Relaxed structures: R-3c LaAlO3(10-14) on F-43m GaN(110)

1 cell of LaAlO3(10-14) on 3 of GaN(110), with [1-210] along [1-1-2]; the film is strained by +3.0% and +2.9% in the plane and −1.2% along its normal. The learned potential PET-MAD placed the film on the substrate, for up to three pairs of terminations. DFT then relaxed up to 6 Å on each side of the interface, with the rest of the substrate held and the rest of the film rigid, and the same atoms of each slab alone.

The strained slab of R-3c LaAlO3(10-14) alone (14 Al, 14 La and 42 O atoms), relaxed in r2SCAN+rVV10:
70
Lattice="3.1795 4.4965 0 -6.359 4.4965 0 0 0 32" pbc="T T F"
O -2.516 3.28 7.123
O 2.62 3.801 7.122
La -1.573 1.296 8.012
La -4.733 3.572 8.012
O 0.066 3.609 8.118
O -3.184 5.755 8.112
Al 1.759 2.609 8.185
Al -1.682 4.493 8.185
O 0.712 1.219 9.094
O -0.721 5.946 9.096
O 2.362 3.374 9.696
O -2.203 3.672 9.697
Al 0.039 0.177 10.719
O -1.61 1.219 10.685
Al -3.137 2.428 10.719
O -4.671 3.637 10.696
La 0.041 3.569 10.731
La -3.153 5.793 10.732
O 0.857 1.485 11.867
O -0.91 5.714 11.866
O -2.369 3.343 12.22
O -3.755 8.148 12.222
La -1.543 1.295 13.362
Al 1.637 2.423 13.363
La -4.718 3.551 13.363
O 0.143 3.69 13.372
Al -1.544 4.672 13.363
O -3.23 5.652 13.352
O 0.69 1.27 14.573
O -0.781 5.961 14.574
O -2.183 3.575 14.789
O -3.89 7.876 14.791
Al 0.052 0.171 16
Al -3.126 2.419 15.999
La 0.057 3.547 16
O -4.62 3.686 16.008
O 1.546 5.648 15.988
La -3.127 5.787 15.998
O 0.815 1.461 17.21
O -0.894 5.762 17.21
O -2.295 3.375 17.427
O -3.767 8.067 17.426
La -1.531 1.286 18.635
Al 1.649 2.415 18.636
La -4.706 3.542 18.636
O 0.155 3.682 18.645
Al -1.532 4.663 18.636
O -3.218 5.644 18.625
O 0.678 1.187 19.77
O -0.708 5.993 19.773
O -2.165 3.617 20.123
O -3.928 7.85 20.121
Al 0.063 0.161 21.273
O -1.59 1.19 21.288
Al -3.119 2.41 21.273
La 0.075 3.546 21.262
O -4.638 3.625 21.299
La -3.122 5.768 21.263
O 0.906 1.462 22.299
O -0.881 5.672 22.3
O -2.342 3.38 22.894
O -3.778 8.101 22.893
Al 1.519 2.231 23.807
Al -1.402 4.84 23.809
O 0.127 3.596 23.879
O -3.155 5.699 23.875
La -1.53 1.252 23.974
La -4.673 3.551 23.973
O 0.649 1.038 24.873
O -0.569 6.06 24.876

The interface (14 Al, 36 Ga, 14 La, 36 N and 42 O atoms), relaxed in r2SCAN+rVV10:
142
Lattice="3.1795 4.4965 0 -6.359 4.4965 0 0 0 50.4" pbc="T T F"
N -3.177 3.362 6.92
N 0.003 3.362 6.92
N -3.177 7.858 6.92
Ga -1.588 2.466 7.148
Ga 1.592 2.466 7.148
Ga -1.588 6.962 7.148
Ga 0.002 0.015 8.478
Ga -3.177 4.512 8.478
Ga 0.002 4.512 8.478
N -4.768 5.612 8.518
N -1.588 5.612 8.518
N 1.591 5.612 8.518
Ga -1.589 2.258 10.13
Ga 1.591 2.258 10.13
N -3.179 3.382 10.103
N 0.001 3.382 10.103
Ga -1.589 6.754 10.13
N -3.179 7.878 10.103
Ga 0 0 11.696
N -1.59 1.124 11.696
Ga -3.179 4.497 11.696
Ga 0 4.497 11.696
N -4.769 5.621 11.696
N -1.59 5.621 11.696
Ga -1.59 2.248 13.286
Ga 1.59 2.248 13.286
N -3.179 3.372 13.286
N 0 3.372 13.286
Ga -1.59 6.745 13.286
N -3.179 7.869 13.286
Ga 0 0 14.875
N -1.59 1.124 14.875
Ga -3.179 4.497 14.875
Ga 0 4.497 14.875
N -4.769 5.621 14.875
N -1.59 5.621 14.875
Ga -1.59 2.248 16.465
Ga 1.59 2.248 16.465
N -3.179 3.372 16.465
N 0 3.372 16.465
Ga -1.59 6.745 16.465
N -3.179 7.869 16.465
Ga 0 0 18.055
N -1.59 1.124 18.055
Ga -3.179 4.497 18.055
Ga 0 4.497 18.055
N -4.769 5.621 18.055
N -1.59 5.621 18.055
Ga 1.587 2.249 19.631
N -3.178 3.355 19.622
N 0 3.376 19.632
N -3.182 7.864 19.639
Ga -1.581 2.242 19.655
Ga -1.596 6.741 19.653
Ga -3.187 4.483 21.186
Ga -0.003 4.522 21.194
N -4.773 5.616 21.199
Ga -3.171 8.984 21.224
N -1.572 1.126 21.261
N -1.606 5.622 21.261
N -3.17 3.309 22.742
Ga 1.546 2.272 22.787
N -0.012 3.424 22.771
N -3.187 7.824 22.813
Ga -1.548 2.251 22.888
Ga -1.597 6.718 22.902
Ga -3.226 4.571 24.154
Ga -0.015 0.011 24.312
Ga 0.053 4.635 24.269
N -4.804 5.594 24.253
N -1.531 1.174 24.536
N -1.634 5.607 24.605
O 0.461 3.451 25.686
O -3.618 3.58 25.677
O -3.196 8.22 26.162
Al -1.408 6.831 26.54
La -4.759 5.868 26.621
Al 1.507 4.616 26.689
La -1.596 3.442 26.753
O 0.031 5.728 26.995
O -2.567 5.815 27.723
O -0.637 1.339 27.832
O -4.12 3.45 28.114
O 1.137 3.487 28.123
O -1.479 3.647 29.226
Al 0.12 2.423 29.323
Al -3.205 4.639 29.288
La -3.09 8.035 29.308
O -4.793 5.672 29.443
La 0.033 5.791 29.373
O -0.843 1.381 30.631
O 0.9 3.51 30.647
O -2.386 5.849 30.588
O -3.785 3.458 30.651
O -0.049 5.651 31.947
La -1.534 3.548 31.959
Al 1.644 4.667 31.958
La -4.719 5.789 31.957
Al -1.536 6.914 31.958
O -3.023 8.178 31.967
O 0.871 3.389 33.169
O -3.753 3.567 33.169
O -0.912 1.273 33.386
O -2.357 5.946 33.385
Al 0.048 2.422 34.595
O -1.44 3.685 34.603
Al -3.132 4.671 34.595
O -4.824 5.656 34.584
La 0.044 5.793 34.593
La -3.13 8.048 34.595
O -3.904 3.394 35.805
O 1.01 3.571 35.806
O -0.773 1.454 36.021
O -2.508 5.774 36.022
La -1.546 3.556 37.231
Al 1.632 4.675 37.231
O -0.061 5.66 37.22
La -4.731 5.798 37.23
Al -1.548 6.923 37.231
O -3.035 8.186 37.24
O -0.826 1.417 38.491
O -2.461 5.817 38.493
O -3.853 3.452 38.597
O 0.948 3.514 38.596
Al 0.025 2.399 39.871
O -1.452 3.668 39.897
Al -3.12 4.694 39.872
O -4.81 5.668 39.88
La 0.03 5.808 39.867
La -3.15 8.052 39.866
O -0.901 1.228 40.96
O -2.338 5.965 40.962
O 0.865 3.403 41.444
O -3.794 3.57 41.44
Al 1.767 4.863 42.438
Al -1.688 6.727 42.439
O -0.009 5.691 42.503
O -3.053 8.125 42.515
La -1.507 3.561 42.568
La -4.728 5.752 42.569
O -0.584 1.598 43.503
O -2.571 5.527 43.503

The strained slab of R-3c LaAlO3(10-14) alone (14 Al, 14 La and 42 O atoms), relaxed in r2SCAN+rVV10:
70
Lattice="3.1795 4.4965 0 -6.359 4.4965 0 0 0 32" pbc="T T F"
O 0.668 3.246 7.091
O -3.709 3.804 7.09
La -1.547 3.579 8.012
La -4.758 5.781 8.013
O -0.025 5.717 8.078
O -3.088 8.135 8.086
Al 1.499 4.471 8.152
Al -1.401 7.107 8.151
O -0.767 1.436 9.143
O -2.471 5.759 9.138
O -3.936 3.37 9.627
O 0.994 3.616 9.629
Al 0.069 2.443 10.718
O -1.454 3.672 10.702
Al -3.149 4.639 10.72
O -4.814 5.665 10.687
La 0.053 5.787 10.726
La -3.127 8.036 10.726
O -0.854 1.328 11.99
O -2.413 5.887 11.986
O 0.93 3.423 12.096
O -3.797 3.51 12.096
La -1.537 3.545 13.365
Al 1.641 4.664 13.365
O -0.052 5.649 13.354
La -4.722 5.786 13.364
Al -1.538 6.911 13.365
O -3.026 8.175 13.373
O 0.869 3.387 14.575
O -3.756 3.564 14.576
O -0.915 1.27 14.793
O -2.359 5.943 14.791
Al 0.045 2.419 16.002
O -1.442 3.682 16.01
Al -3.134 4.668 16.001
O -4.827 5.653 15.99
La 0.041 5.79 16
La -3.132 8.046 16.002
O -3.907 3.391 17.212
O 1.007 3.568 17.212
O -0.776 1.451 17.427
O -2.51 5.771 17.429
La -1.549 3.553 18.638
Al 1.629 4.673 18.638
O -0.064 5.657 18.627
La -4.734 5.795 18.637
Al -1.551 6.92 18.638
O -3.038 8.183 18.646
O -0.829 1.414 19.898
O -2.463 5.814 19.899
O -3.856 3.449 20.003
O 0.945 3.511 20.003
Al 0.023 2.396 21.278
O -1.455 3.666 21.303
Al -3.123 4.691 21.279
O -4.812 5.665 21.287
La 0.027 5.806 21.274
La -3.153 8.049 21.273
O -0.904 1.225 22.367
O -2.341 5.962 22.369
O -3.797 3.567 22.846
O 0.863 3.401 22.851
Al 1.764 4.86 23.845
Al -1.691 6.725 23.845
O -0.011 5.688 23.91
O -3.055 8.122 23.922
La -1.51 3.558 23.975
La -4.73 5.75 23.976
O -0.586 1.595 24.909
O -2.573 5.524 24.91

The interface (14 Al, 36 Ga, 14 La, 36 N and 42 O atoms), relaxed in r2SCAN+rVV10:
142
Lattice="3.1795 4.4965 0 -6.359 4.4965 0 0 0 50.4" pbc="T T F"
N -3.177 3.362 6.914
N 0.003 3.362 6.914
N -3.177 7.858 6.914
Ga -1.588 2.466 7.142
Ga 1.592 2.466 7.142
Ga -1.588 6.962 7.142
Ga 0.002 0.015 8.472
Ga -3.177 4.512 8.472
Ga 0.002 4.512 8.472
N -4.768 5.612 8.512
N -1.588 5.612 8.512
N 1.591 5.612 8.512
Ga -1.589 2.258 10.124
Ga 1.591 2.258 10.124
N -3.179 3.382 10.096
N 0.001 3.382 10.096
Ga -1.589 6.754 10.124
N -3.179 7.878 10.096
Ga 0 0 11.69
N -1.59 1.124 11.69
Ga -3.179 4.497 11.69
Ga 0 4.497 11.69
N -4.769 5.621 11.69
N -1.59 5.621 11.69
Ga -1.59 2.248 13.279
Ga 1.59 2.248 13.279
N -3.179 3.372 13.279
N 0 3.372 13.279
Ga -1.59 6.745 13.279
N -3.179 7.869 13.279
Ga 0 0 14.869
N -1.59 1.124 14.869
Ga -3.179 4.497 14.869
Ga 0 4.497 14.869
N -4.769 5.621 14.869
N -1.59 5.621 14.869
Ga -1.59 2.248 16.459
Ga 1.59 2.248 16.459
N -3.179 3.372 16.459
N 0 3.372 16.459
Ga -1.59 6.745 16.459
N -3.179 7.869 16.459
Ga 0 0 18.049
N -1.59 1.124 18.049
Ga -3.179 4.497 18.049
Ga 0 4.497 18.049
N -4.769 5.621 18.049
N -1.59 5.621 18.049
Ga -1.581 2.242 19.649
Ga 1.586 2.25 19.624
N -3.179 3.355 19.616
N -0.001 3.377 19.626
Ga -1.597 6.741 19.647
N -3.183 7.864 19.633
Ga -3.189 4.482 21.181
Ga -0.003 4.524 21.189
N -4.775 5.615 21.19
Ga -3.173 8.983 21.219
N -1.573 1.126 21.253
N -1.608 5.621 21.252
N -3.173 3.308 22.739
Ga 1.544 2.272 22.777
N -0.014 3.425 22.766
N -3.188 7.822 22.807
Ga -1.549 2.25 22.882
Ga -1.598 6.714 22.894
Ga -3.232 4.57 24.151
N -4.811 5.593 24.24
Ga 3.162 4.504 24.308
Ga 0.054 4.634 24.267
N -1.531 1.174 24.523
N -1.635 5.605 24.594
O 0.469 3.462 25.695
O -3.643 3.6 25.687
O -3.203 8.209 26.165
Al -1.419 6.826 26.521
La -4.758 5.894 26.603
La -1.606 3.454 26.744
Al 1.508 4.64 26.688
O 0.036 5.751 26.966
O -2.562 5.791 27.666
O -0.614 1.375 27.758
O -4.112 3.429 28.16
O 1.113 3.558 28.174
O -1.494 3.635 29.224
Al 0.094 2.405 29.309
Al -3.191 4.671 29.276
La 0.01 5.803 29.345
La -3.094 8.062 29.297
O -4.783 5.696 29.401
O -0.913 1.245 30.471
O -2.316 5.948 30.45
O 0.8 3.384 30.768
O -3.745 3.587 30.757
La -1.536 3.545 31.939
Al 1.638 4.665 31.939
O -0.048 5.646 31.927
La -4.72 5.785 31.937
Al -1.54 6.913 31.938
O -3.034 8.18 31.947
O -0.778 1.458 33.149
O -2.487 5.76 33.149
O -3.888 3.373 33.366
O 0.999 3.569 33.365
Al 0.056 2.413 34.575
O -1.438 3.679 34.583
Al -3.125 4.661 34.575
O -4.811 5.642 34.564
La 0.055 5.781 34.574
La -3.12 8.037 34.575
O -0.891 1.259 35.785
O -2.362 5.951 35.786
O 0.888 3.369 36.002
O -3.764 3.564 36.001
La -1.524 3.536 37.212
Al 1.65 4.657 37.212
O -0.036 5.638 37.2
La -4.708 5.777 37.21
Al -1.528 6.905 37.211
O -3.022 8.172 37.22
O -0.722 1.496 38.352
O -3.817 3.455 38.516
O -2.423 5.834 38.528
O 1.035 3.59 38.687
O -1.414 3.68 39.849
La 0.02 5.756 39.802
Al 0.063 2.406 39.852
Al -3.124 4.637 39.854
O -4.788 5.667 39.868
La -3.114 7.964 39.869
O -0.938 1.209 40.895
O -3.844 3.383 41
O -2.43 5.776 41.325
O 0.844 3.352 41.45
Al 1.698 4.781 42.359
Al -1.4 7.012 42.394
O -3.053 8.086 42.406
La -1.593 3.432 42.515
O -0.057 5.621 42.493
La -4.819 5.611 42.586
O -0.628 1.49 43.443
O -3.727 3.715 43.511

The strained slab of R-3c LaAlO3(10-14) alone (14 Al, 14 La and 42 O atoms), relaxed in r2SCAN+rVV10:
70
Lattice="3.1795 4.4965 0 -6.359 4.4965 0 0 0 32" pbc="T T F"
O 0.663 3.27 7.092
O -3.74 3.791 7.094
La -1.555 3.566 7.982
La -4.757 5.783 7.983
O -0.015 5.74 8.082
O -3.115 8.097 8.088
Al 1.495 4.482 8.155
Al -1.424 7.095 8.156
O -0.729 1.44 9.064
O -2.476 5.707 9.068
O -3.999 3.362 9.667
O 0.974 3.659 9.665
Al 0.038 2.417 10.69
O -1.493 3.628 10.666
Al -3.145 4.663 10.69
O -4.797 5.702 10.656
La 0.023 5.781 10.702
La -3.141 8.053 10.701
O -0.916 1.208 11.836
O -2.329 5.971 11.839
O 0.807 3.332 12.19
O -3.759 3.64 12.191
La -1.543 3.54 13.334
Al 1.631 4.661 13.334
O -0.055 5.641 13.322
La -4.727 5.78 13.332
Al -1.547 6.909 13.334
O -3.04 8.176 13.342
O -0.785 1.454 14.544
O -2.494 5.755 14.544
O -3.895 3.368 14.761
O 0.992 3.564 14.76
Al 0.049 2.408 15.97
O -1.445 3.675 15.979
Al -3.132 4.656 15.97
O -4.818 5.637 15.959
La 0.048 5.776 15.969
La -3.127 8.032 15.97
O -0.898 1.254 17.18
O -2.369 5.946 17.181
O 0.881 3.364 17.398
O -3.771 3.56 17.396
La -1.531 3.531 18.607
Al 1.643 4.652 18.607
O -0.043 5.633 18.595
La -4.715 5.772 18.605
Al -1.535 6.9 18.606
O -3.028 8.167 18.615
O -0.729 1.492 19.747
O -3.824 3.451 19.911
O -2.43 5.83 19.923
O 1.029 3.586 20.082
Al 0.056 2.402 21.247
O -1.421 3.675 21.244
Al -3.131 4.633 21.249
La 0.013 5.752 21.197
O -4.795 5.662 21.263
La -3.121 7.959 21.264
O -0.945 1.205 22.29
O -3.85 3.379 22.395
O -2.437 5.771 22.72
O 0.837 3.347 22.845
Al 1.691 4.777 23.754
Al -1.407 7.007 23.789
O -3.06 8.081 23.801
La -1.6 3.427 23.91
O -0.064 5.616 23.888
La -4.826 5.606 23.981
O -0.635 1.485 24.838
O -3.734 3.71 24.906
